Computed properties of Ba2MgSe2Cl2 (I4/mmm)

This crystal was modelled from Ba2MgS2Br2 (I4/mmm; itself a constructed crystal) by replacing Br by Cl, then replacing S by Se.

Our DFT code relaxed the cell in r2SCAN, with our DFT code's soft PAW datasets, plane waves to 500 eV, Gaussian smearing of 0.02 eV. That geometry also served for G0W0@HSE06 (VASP). A copy was also relaxed with PBEsol (VASP).

Computing times, on virtual CPUs of a shared AMD EPYC server
Method | k-points | One run
r2SCAN (our DFT code) | 6×6×6 | 43 s on 1 CPU
PBEsol (VASP) | 6×6×6 | not given
TASK (VASP) | 6×6×6 | not given
r2SCAN+rVV10+SOC (our DFT code) | 6×6×6 | 42 s on 2 CPUs
DD-RSH-CAM (VASP) | 3×3×3 | not given
HSE06 (our DFT code) | 3×3×3 | 38 s on 1 CPU
G0W0@HSE06 (VASP) | 2×2×2 | not given
evGW0@r2SCAN (VASP) | 2×2×2 | not given
One run is the wall time to compute the 7-atom cell from scratch, at fixed geometry with those k-points, plus any analysis of its bands, orbitals and charges, which differs between methods. One run of DD-RSH-CAM (VASP) leaves out the run for its permittivity.

A machine-learned potential finds that this structure, once disturbed, distorts and gains at least 23 meV per atom. The G0W0@HSE06 gap is rough, as its basis and k-mesh aren't fully converged.

The crystal is tetragonal (I4/mmm). Its primitive cell in POSCAR format:
Ba2MgSe2Cl2
1.0
0 -5.1876 0
0 0 -5.1876
7.9671 -2.5938 2.5938
Mg Se Cl Ba
1 2 2 2
Direct
0 0 0
0.5 0 0
0 0.5 0
0.179 0.821 0.642
0.821 0.179 0.358
0.3733 0.6267 0.2534
0.6267 0.3733 0.7466

At 0 K, r2SCAN finds a vibration that is very soft or unstable.

Property | Method and value
Band gap (eV) | r2SCAN gives 2.62, G0W0@HSE06 gives 3.70, PBEsol gives 2.20
Formation energy (eV/atom) | r2SCAN gives −2.259, PBEsol gives −1.983
Volume per atom (Å³) | r2SCAN gives 30.63, PBEsol gives 29.58
Bulk modulus (GPa) | PBEsol gives 37

In r2SCAN the gap is indirect; the valence edge is mainly Se p. The self-consistent evGW0@r2SCAN in the program VASP gives a band gap of 3.66 eV. BLYP in our DFT code disagrees on the volume per atom, giving 32.86 Å³.